Relaxed point defects in Ag2SnTe2Se (Cmc21)

Each is one defect in a periodic cell, named by the atoms that it adds and removes. Nearby atoms may have rearranged, and its site needn't be the most stable one. Unless it was free, the lattice is the bulk crystal's, which may come from another functional.

One interstitial Co atom (Ag16CoSe8Sn8Te16, charge +3, atomic moments summing to 2 μB), loosely relaxed in r2SCAN+rVV10:
49
Lattice="0 -7.6246 7.2447 0 -7.6246 -7.2447 13.4554 0 0" pbc="T T T"
Co 3.756 -8.05 -5.826
Se 5.825 -6.819 -4.99
Te 9.003 -10.028 -4.583
Te 4.38 -10.251 -4.471
Se 13.403 -10.201 -4.548
Te 11.024 -6.329 -4.509
Te 2.39 -6.151 -4.367
Sn 6.701 -8.922 -3.655
Ag 2.047 -8.841 -3.682
Sn 13.333 -5.11 -3.699
Ag 11.327 -8.883 -3.534
Ag 4.907 -4.855 -3.515
Ag 9.186 -4.621 -3.344
Se 6.754 -1.223 -1.073
Te 4.469 -12.691 -1.034
Te 2.292 -8.951 -0.952
Se 6.781 -8.815 -0.991
Se 13.453 -5.036 -1.01
Te 9.07 -12.804 -0.882
Se 0.038 -12.671 -0.892
Te 4.499 -5.142 -0.865
Te 11.228 -1.332 -0.947
Te 11.227 -8.96 -0.824
Te 9.139 -5.16 -0.726
Te 2.302 -1.298 -0.727
Sn 6.726 -13.995 -0.215
Ag 8.844 -10.206 -0.112
Ag 4.668 -10.096 -0.09
Ag 2.098 -6.355 -0.099
Ag 8.874 -2.493 -0.077
Ag 11.412 -14.029 0.037
Sn 0.066 -10.202 0.008
Sn 6.79 -6.368 -0.04
Ag 4.756 -2.581 0.013
Sn 13.427 -2.629 0.031
Ag 2.203 -13.836 0.077
Ag 11.512 -6.415 0.174
Te 4.515 -10.036 2.645
Te 9.092 -9.919 2.603
Te 2.097 -6.41 2.639
Se 6.757 -6.34 2.631
Se 0.14 -10.265 2.686
Te 11.147 -6.264 2.871
Sn 6.776 -8.808 3.523
Ag 4.466 -5.394 3.48
Ag 11.532 -8.902 3.57
Ag 8.797 -4.958 3.646
Sn 13.438 -5.029 3.666
Ag 2.255 -8.906 3.754

One interstitial Co atom (Ag16CoSe8Sn8Te16, charge +1), loosely relaxed in r2SCAN+rVV10:
49
Lattice="0 -7.6246 7.2447 0 -7.6246 -7.2447 13.4554 0 0" pbc="T T T"
Se 13.452 -10.309 -4.684
Te 2.332 -6.314 -4.561
Te 11.15 -6.317 -4.564
Se 6.747 -5.96 -4.531
Te 4.551 -10.157 -4.3
Te 8.912 -10.17 -4.309
Ag 1.976 -8.877 -3.668
Sn 6.742 -8.405 -3.724
Sn 0.011 -5.133 -3.735
Ag 11.492 -8.872 -3.645
Ag 4.505 -4.836 -3.589
Ag 8.999 -4.816 -3.597
Se 6.728 -8.719 -1.104
Se 13.452 -5.133 -1.057
Se 13.45 -12.787 -1.04
Te 2.264 -9.056 -0.952
Te 11.203 -1.395 -0.964
Te 4.472 -12.765 -0.884
Te 8.984 -12.786 -0.905
Te 11.196 -9.05 -0.938
Te 4.4 -5.127 -0.876
Te 9.047 -5.119 -0.886
Te 2.246 -1.387 -0.946
Se 6.722 -1.328 -0.293
Ag 2.131 -14.016 -0.052
Ag 11.317 -14.037 -0.061
Sn 0.005 -10.344 -0.099
Ag 4.701 -10.123 -0.078
Ag 8.755 -10.145 -0.118
Sn 6.727 -6.305 -0.061
Sn 13.45 -2.694 -0.098
Ag 2.081 -6.456 -0.033
Ag 11.359 -6.45 -0.045
Sn 6.726 -13.961 0.082
Ag 4.43 -2.584 0.204
Ag 9.022 -2.58 0.2
Co 6.726 -2.473 1.692
Se 6.718 -6.325 2.537
Se 0.016 -10.308 2.577
Te 4.594 -9.939 2.65
Te 8.879 -9.937 2.606
Te 2.25 -6.417 2.706
Te 11.21 -6.426 2.7
Ag 11.32 -9.065 3.531
Sn 13.453 -5.139 3.53
Ag 2.155 -9.056 3.554
Ag 8.869 -5.266 3.608
Ag 4.581 -5.239 3.62
Sn 6.752 -8.657 3.894

One interstitial Co atom (Ag16CoSe8Sn8Te16, charge -1, atomic moments summing to 1.9 μB), loosely relaxed in r2SCAN+rVV10:
49
Lattice="0 -7.6246 7.2447 0 -7.6246 -7.2447 13.4554 0 0" pbc="T T T"
Co 5.272 -7.229 -4.835
Te 2.763 -6.625 -4.812
Te 4.564 -9.86 -4.719
Se 13.311 -10.192 -4.614
Te 9.009 -10.164 -4.515
Te 11.525 -6.131 -4.466
Se 7.168 -6.219 -3.85
Ag 2.03 -9.109 -3.663
Ag 11.246 -8.72 -3.663
Sn 0.518 -5.007 -3.686
Sn 6.895 -8.802 -3.476
Ag 4.729 -4.953 -3.508
Ag 9.495 -4.624 -3.361
Te 4.382 -12.681 -1.279
Se 6.56 -1.353 -1.206
Se 13.32 -12.705 -0.951
Te 2.173 -8.943 -0.956
Se 13.162 -5.009 -1.029
Te 2.132 -1.356 -0.999
Se 6.717 -8.986 -0.867
Te 11.109 -9.026 -0.924
Te 8.651 -13.134 -0.797
Te 4.29 -5.342 -0.795
Te 11.106 -1.316 -0.825
Te 9.057 -5.093 -0.69
Ag 2.127 -13.905 -0.243
Ag 8.872 -10.511 -0.208
Sn 6.728 -6.441 -0.178
Ag 4.446 -2.675 -0.237
Ag 4.498 -10.248 -0.067
Sn 13.395 -10.236 -0.06
Ag 1.692 -6.378 -0.056
Sn 13.359 -2.636 -0.041
Ag 8.662 -2.415 -0.01
Sn 6.234 -14.252 0.074
Ag 11.149 -13.948 0.083
Ag 11.3 -6.525 0.19
Te 8.98 -9.968 2.516
Se 6.782 -6.414 2.494
Se 0.034 -10.137 2.554
Te 2.253 -6.101 2.614
Te 4.364 -10.111 2.66
Te 11.197 -6.39 2.911
Ag 4.746 -4.951 3.271
Sn 6.67 -8.872 3.454
Ag 2.106 -8.695 3.477
Sn 13.426 -5.002 3.618
Ag 11.351 -9.079 3.704
Ag 8.826 -5.114 3.745

One interstitial Co atom (Ag16CoSe8Sn8Te16, charge -3), loosely relaxed in r2SCAN+rVV10:
49
Lattice="0 -7.6246 7.2447 0 -7.6246 -7.2447 13.4554 0 0" pbc="T T T"
Co 5.042 -7.247 -5.344
Te 8.98 -10.364 -4.598
Te 4.54 -9.621 -4.401
Te 2.763 -6.606 -4.397
Te 11.123 -6.383 -4.29
Sn 0.183 -5.123 -4.31
Se 6.878 -6.481 -4.187
Ag 11.341 -9.088 -3.771
Ag 1.698 -9.048 -3.569
Ag 8.959 -4.813 -3.601
Sn 7.008 -8.918 -3.354
Ag 4.823 -5.114 -3.258
Te 4.443 -12.61 -1.556
Se 13.381 -4.927 -1.411
Te 11.243 -9.084 -0.995
Te 2.224 -1.302 -0.973
Te 8.774 -12.907 -0.857
Te 2.16 -8.952 -0.891
Te 9.028 -5.309 -0.877
Te 11.155 -1.266 -0.91
Se 6.624 -8.924 -0.706
Te 4.404 -4.95 -0.559
Ag 1.805 -6.272 -0.208
Sn 13.417 -2.667 -0.203
Sn 6.318 -14.03 -0.077
Ag 8.901 -10.284 -0.127
Ag 11.606 -6.434 -0.138
Ag 8.855 -2.642 -0.147
Ag 4.442 -10.353 -0.011
Sn 6.673 -6.394 -0.015
Ag 2.738 -13.987 0.101
Se 0.155 -12.844 0.1
Sn 13.44 -10.275 0.131
Ag 4.672 -2.122 0.094
Ag 11.095 -13.994 0.188
Se 13.383 -2.733 2.405
Te 1.958 -6.247 2.539
Te 9.012 -9.96 2.615
Se 6.603 -6.4 2.632
Te 11.279 -6.18 2.582
Te 4.394 -10.311 2.724
Se 13.387 -10.073 2.726
Ag 4.299 -4.89 2.892
Sn 6.641 -8.901 3.445
Ag 2.189 -8.775 3.513
Ag 11.311 -8.673 3.623
Ag 8.87 -5.361 3.641
Sn 13.379 -4.907 4.021
Se 6.782 -8.84 6.036

One interstitial Co atom (Ag16CoSe8Sn8Te16, charge -2, atomic moments summing to 1.2 μB), loosely relaxed in r2SCAN+rVV10:
49
Lattice="0 -7.6246 7.2447 0 -7.6246 -7.2447 13.4554 0 0" pbc="T T T"
Te 4.488 -9.896 -4.802
Te 2.809 -6.691 -4.801
Se 13.283 -10.214 -4.634
Co 5.315 -7.302 -4.65
Te 9.046 -10.189 -4.524
Te 11.527 -6.123 -4.499
Ag 11.265 -8.703 -3.653
Sn 0.546 -4.999 -3.73
Ag 1.98 -9.124 -3.631
Sn 6.85 -8.972 -3.54
Se 7.067 -6.199 -3.486
Ag 4.597 -4.95 -3.494
Ag 9.469 -4.734 -3.295
Te 4.46 -12.769 -1.237
Te 2.108 -1.332 -1.058
Se 13.176 -5.018 -1.049
Se 13.343 -12.686 -0.921
Se 6.731 -9.058 -0.922
Te 2.198 -8.954 -0.93
Te 11.113 -9.019 -0.917
Te 8.63 -13.086 -0.846
Te 11.127 -1.268 -0.834
Sn 6.756 -6.422 -0.732
Te 4.222 -5.314 -0.731
Te 9.14 -5.021 -0.586
Ag 4.469 -2.627 -0.346
Ag 2.146 -13.893 -0.211
Ag 8.881 -10.495 -0.115
Ag 4.533 -10.318 -0.056
Sn 13.36 -2.64 -0.071
Ag 11.109 -13.873 0.044
Sn 13.404 -10.215 -0.036
Ag 1.656 -6.411 0.006
Ag 8.664 -2.32 -0.022
Ag 11.354 -6.539 0.22
Sn 6.29 -14.266 0.272
Se 6.776 -6.452 2.232
Se 0.005 -10.094 2.567
Te 8.939 -10.046 2.607
Te 2.309 -6.036 2.65
Te 4.397 -10.09 2.67
Te 11.166 -6.35 2.936
Ag 4.928 -4.968 3.324
Ag 2.122 -8.665 3.407
Sn 6.678 -8.736 3.432
Sn 13.432 -5.011 3.639
Ag 11.293 -9.044 3.674
Ag 8.652 -5.189 3.658
Se 6.568 -8.888 6.042

One interstitial Co atom (Ag16CoSe8Sn8Te16, atomic moments summing to 2.7 μB), loosely relaxed in r2SCAN+rVV10:
49
Lattice="0 -7.6246 7.2447 0 -7.6246 -7.2447 13.4554 0 0" pbc="T T T"
Se 13.445 -10.196 -4.68
Te 11.176 -6.16 -4.559
Te 2.357 -6.163 -4.522
Se 6.747 -6.225 -4.533
Te 4.42 -9.976 -4.307
Te 9.003 -9.979 -4.336
Ag 8.869 -4.654 -3.794
Ag 4.68 -4.634 -3.773
Sn 0.032 -5.004 -3.698
Ag 11.627 -8.659 -3.549
Ag 1.782 -8.637 -3.493
Sn 6.733 -8.629 -3.511
Te 4.372 -5.265 -1.083
Te 9.071 -5.205 -1.092
Te 8.914 -13.09 -0.959
Se 0.009 -12.741 -1.021
Se 13.432 -5.132 -1.02
Te 4.541 -13.003 -0.892
Te 2.323 -9.114 -0.856
Te 11.158 -9.115 -0.9
Se 6.736 -8.866 -0.913
Te 2.162 -1.375 -0.92
Te 11.118 -1.394 -0.919
Se 6.587 -1.681 -0.381
Sn 6.734 -6.314 -0.19
Ag 8.802 -10.509 -0.114
Sn 13.372 -2.673 -0.097
Ag 2.101 -14.006 0.006
Ag 11.372 -14.019 -0.036
Sn 0.006 -10.303 -0.047
Ag 2.061 -6.487 -0.017
Ag 11.316 -6.492 -0.034
Sn 6.714 -14.366 0.107
Ag 4.712 -10.446 0.08
Ag 8.971 -2.769 0.148
Ag 4.166 -2.882 0.185
Co 6.615 -3.152 1.592
Se 6.797 -5.676 2.283
Te 8.83 -9.729 2.532
Se 0.069 -10.18 2.633
Te 4.746 -9.663 2.7
Te 11.289 -6.441 2.724
Te 2.285 -6.298 2.718
Sn 0.017 -5.023 3.542
Ag 11.285 -9.143 3.573
Ag 2.265 -8.97 3.575
Ag 9.098 -5.054 3.564
Ag 4.565 -5.042 3.622
Sn 6.87 -8.222 3.955

One interstitial Co atom (Ag16CoSe8Sn8Te16, charge +2, atomic moments summing to 2.7 μB), loosely relaxed in r2SCAN+rVV10:
49
Lattice="0 -7.6246 7.2447 0 -7.6246 -7.2447 13.4554 0 0" pbc="T T T"
Co 3.76 -8.046 -5.818
Se 5.811 -6.8 -5.001
Te 8.958 -10.06 -4.597
Te 4.395 -10.233 -4.462
Se 13.417 -10.176 -4.547
Te 11.072 -6.355 -4.471
Te 2.395 -6.136 -4.374
Ag 2.069 -8.821 -3.663
Sn 13.347 -5.098 -3.697
Sn 6.691 -8.911 -3.643
Ag 11.277 -8.948 -3.534
Ag 4.878 -4.824 -3.505
Ag 9.24 -4.571 -3.432
Se 6.76 -1.235 -1.074
Te 4.477 -12.705 -1.044
Se 6.737 -8.839 -0.986
Se 0.033 -5.039 -1.02
Te 9.068 -12.802 -0.869
Se 0.054 -12.693 -0.911
Te 2.285 -8.977 -0.935
Te 4.491 -5.156 -0.858
Te 11.254 -1.316 -0.9
Te 11.246 -8.931 -0.807
Te 9.116 -5.196 -0.805
Te 2.306 -1.312 -0.71
Sn 6.725 -14.007 -0.224
Ag 8.859 -10.182 -0.151
Ag 4.644 -10.139 -0.053
Ag 2.11 -6.385 -0.087
Sn 6.79 -6.386 -0.051
Ag 8.89 -2.539 -0.107
Sn 0.044 -10.232 0.002
Ag 4.757 -2.591 0.012
Sn 13.433 -2.639 0.038
Ag 11.418 -13.994 0.066
Ag 2.209 -13.845 0.072
Ag 11.506 -6.357 0.166
Te 9.069 -9.847 2.572
Se 6.742 -6.323 2.613
Se 0.149 -10.265 2.676
Te 4.483 -10.004 2.672
Te 2.099 -6.386 2.651
Te 11.173 -6.298 2.877
Sn 6.759 -8.781 3.529
Ag 4.464 -5.358 3.476
Ag 11.538 -8.952 3.621
Ag 8.827 -5.01 3.64
Sn 13.428 -5.005 3.659
Ag 2.213 -8.877 3.772
